Relaxed structures: C2/m Ni3Sn4(001) on P213 CoSi(100)

3 cells of Ni3Sn4(001) on 4 of CoSi(100), with [1-30] along [010]; the film is strained by +2.1% and +2.0% in the plane and −1.5% along its normal. The learned potential PET-MAD placed the film on the substrate, for up to three pairs of terminations. DFT then relaxed up to 6 Å on each side of the interface, with the rest of the substrate held and the rest of the film rigid, and the same atoms of each slab alone.

The interface (48 Co, 27 Ni, 48 Si and 36 Sn atoms), relaxed in r2SCAN+rVV10:
159
Lattice="8.7518 0 0 0 8.7518 0 0 0 40.32" pbc="T T F"
Si 2.671 2.561 6.933
Si 7.047 2.561 6.933
Si 2.671 6.937 6.933
Si 7.047 6.937 6.933
Co 0.473 1.757 6.999
Co 4.849 1.757 6.999
Co 0.473 6.132 6.999
Co 4.849 6.132 6.999
Si 0.418 3.941 7.575
Si 4.794 3.941 7.575
Si 0.418 8.317 7.575
Si 4.794 8.317 7.575
Co 2.644 0.418 7.808
Co 7.02 0.418 7.808
Co 2.644 4.793 7.808
Co 7.02 4.793 7.808
Si 3.968 1.772 9.075
Si 8.344 1.772 9.075
Co 1.739 2.651 9.087
Co 6.115 2.651 9.087
Si 3.968 6.148 9.075
Si 8.344 6.148 9.075
Co 1.739 7.027 9.087
Co 6.115 7.027 9.087
Si 1.769 0.405 9.889
Si 6.145 0.405 9.889
Si 1.769 4.781 9.889
Si 6.145 4.781 9.889
Co 3.916 3.902 9.969
Co 8.292 3.902 9.969
Co 3.916 8.278 9.969
Co 8.292 8.278 9.969
Co 0.455 1.722 11.221
Co 4.831 1.722 11.221
Co 0.455 6.098 11.221
Co 4.831 6.098 11.221
Si 2.596 2.591 11.262
Si 6.972 2.591 11.262
Si 2.596 6.967 11.262
Si 6.972 6.967 11.262
Co 2.644 0.456 12.121
Co 7.019 0.456 12.121
Si 0.41 3.966 12.076
Si 4.786 3.966 12.076
Co 2.644 4.832 12.121
Co 7.019 4.832 12.121
Si 0.41 8.342 12.076
Si 4.786 8.342 12.076
Si 3.966 1.778 13.444
Si 8.342 1.778 13.444
Co 1.732 2.644 13.398
Co 6.108 2.644 13.398
Si 3.966 6.154 13.444
Si 8.342 6.154 13.444
Co 1.732 7.019 13.398
Co 6.108 7.019 13.398
Si 1.777 0.405 14.26
Si 6.154 0.408 14.263
Co 3.92 3.916 14.299
Co 8.301 3.912 14.297
Si 1.782 4.786 14.257
Si 6.151 4.783 14.251
Co 3.92 8.293 14.311
Co 8.293 8.298 14.314
Co 0.453 1.701 15.59
Co 4.835 1.712 15.588
Si 2.603 2.591 15.63
Si 6.986 2.583 15.637
Co 0.459 6.103 15.581
Co 4.838 6.102 15.583
Si 2.604 6.972 15.646
Si 6.975 6.979 15.639
Si 0.415 3.961 16.423
Si 4.773 3.95 16.438
Co 7.014 4.835 16.441
Co 7.02 0.445 16.519
Co 2.624 0.468 16.484
Co 2.652 4.83 16.482
Si 0.383 8.327 16.484
Si 4.766 8.335 16.459
Co 1.71 2.619 17.717
Co 6.096 2.625 17.74
Co 1.716 7 17.759
Co 6.092 7.017 17.8
Si 3.939 1.796 17.945
Si 8.338 6.142 17.872
Si 3.949 6.159 17.91
Si 8.327 1.742 17.97
Co 8.264 3.938 18.529
Si 6.085 4.798 18.498
Si 1.672 0.403 18.586
Si 6.025 0.457 18.607
Co 3.902 3.979 18.639
Si 1.687 4.795 18.616
Co 3.872 8.332 18.61
Co 8.216 8.276 18.745
Ni 2.889 6.176 20.001
Ni 0.571 0.944 20.529
Ni 6.318 3.803 20.459
Sn 6.184 6.719 20.476
Sn 3.191 0.568 20.809
Sn 0.212 3.512 20.811
Sn 0.627 7.038 20.907
Sn 6.707 1.215 21.138
Sn 3.7 3.936 21.128
Ni 7.82 5.381 22.131
Ni 2.027 2.377 22.209
Ni 5.017 8.276 22.194
Sn 3.208 6.523 22.8
Sn 6.152 3.684 23.042
Sn 0.341 0.673 23.064
Sn 3.863 1.309 23.722
Ni 3.577 3.992 23.748
Sn 0.915 4.263 23.684
Ni 0.685 6.891 23.725
Sn 6.775 7.157 23.678
Ni 6.516 1.088 23.795
Ni 5.343 2.818 25.379
Ni 2.425 5.736 25.379
Ni 8.26 8.653 25.379
Sn 8.015 2.577 25.488
Sn 5.098 5.495 25.488
Sn 2.181 8.412 25.488
Sn 5.66 0.228 26.113
Sn 2.743 3.145 26.113
Sn 8.577 6.062 26.113
Ni 1.05 1.464 27.044
Ni 6.885 4.381 27.044
Ni 3.967 7.298 27.044
Sn 5.187 2.7 27.975
Sn 2.27 5.617 27.975
Sn 8.105 8.535 27.975
Sn 2.837 0.355 28.596
Sn 8.671 3.272 28.596
Sn 5.754 6.19 28.596
Ni 5.508 0.112 28.711
Ni 2.591 3.029 28.711
Ni 8.426 5.946 28.711
Ni 4.354 1.872 30.318
Ni 1.437 4.789 30.318
Ni 7.271 7.706 30.318
Sn 6.997 1.597 30.486
Sn 4.08 4.514 30.486
Sn 1.163 7.431 30.486
Sn 1.761 2.197 30.988
Sn 7.596 5.114 30.988
Sn 4.678 8.031 30.988
Ni 0.051 0.484 32.028
Ni 5.886 3.401 32.028
Ni 2.969 6.318 32.028
Sn 4.223 1.735 33.042
Sn 1.306 4.652 33.042
Sn 7.141 7.57 33.042
Ni 1.626 2.054 33.417
Ni 7.46 4.971 33.417
Ni 4.543 7.889 33.417
Sn 7.814 2.412 33.465
Sn 4.896 5.329 33.465
Sn 1.979 8.246 33.465

The strained slab of C2/m Ni3Sn4(001) alone (27 Ni and 36 Sn atoms), relaxed in r2SCAN+rVV10:
63
Lattice="8.7518 0 0 0 8.7518 0 0 0 25.92" pbc="T T F"
Sn 3.065 0.529 6.515
Sn 0.148 3.447 6.515
Sn 5.982 6.364 6.515
Ni 0.499 0.881 6.591
Ni 6.334 3.798 6.591
Ni 3.417 6.715 6.591
Sn 6.655 1.202 6.976
Sn 3.738 4.119 6.976
Sn 0.821 7.036 6.976
Ni 2.059 2.441 7.982
Ni 7.893 5.358 7.982
Ni 4.976 8.276 7.982
Sn 0.35 0.731 9.01
Sn 6.185 3.648 9.01
Sn 3.268 6.566 9.01
Sn 3.843 1.308 9.509
Sn 0.926 4.225 9.509
Sn 6.76 7.142 9.509
Ni 6.491 1.036 9.671
Ni 3.574 3.954 9.671
Ni 0.656 6.871 9.671
Ni 5.354 2.811 11.297
Ni 2.437 5.728 11.297
Ni 8.271 8.646 11.297
Sn 8.027 2.57 11.406
Sn 5.109 5.487 11.406
Sn 2.192 8.404 11.406
Sn 5.671 0.22 12.031
Sn 2.754 3.138 12.031
Sn 8.589 6.055 12.031
Ni 1.061 1.456 12.962
Ni 6.896 4.373 12.962
Ni 3.978 7.291 12.962
Sn 5.199 2.693 13.893
Sn 2.281 5.61 13.893
Sn 8.116 8.527 13.893
Sn 2.848 0.348 14.514
Sn 8.682 3.265 14.514
Sn 5.765 6.182 14.514
Ni 5.52 0.104 14.629
Ni 2.602 3.022 14.629
Ni 8.437 5.939 14.629
Ni 4.365 1.864 16.236
Ni 1.448 4.782 16.236
Ni 7.283 7.699 16.236
Sn 7.009 1.589 16.404
Sn 4.091 4.506 16.404
Sn 1.174 7.424 16.404
Sn 1.772 2.19 16.906
Sn 7.607 5.107 16.906
Sn 4.69 8.024 16.906
Ni 0.063 0.476 17.946
Ni 5.897 3.394 17.946
Ni 2.98 6.311 17.946
Sn 4.235 1.728 18.959
Sn 1.318 4.645 18.959
Sn 7.152 7.562 18.959
Ni 1.637 2.047 19.335
Ni 7.472 4.964 19.335
Ni 4.554 7.881 19.335
Sn 7.825 2.404 19.383
Sn 4.908 5.321 19.383
Sn 1.99 8.239 19.383
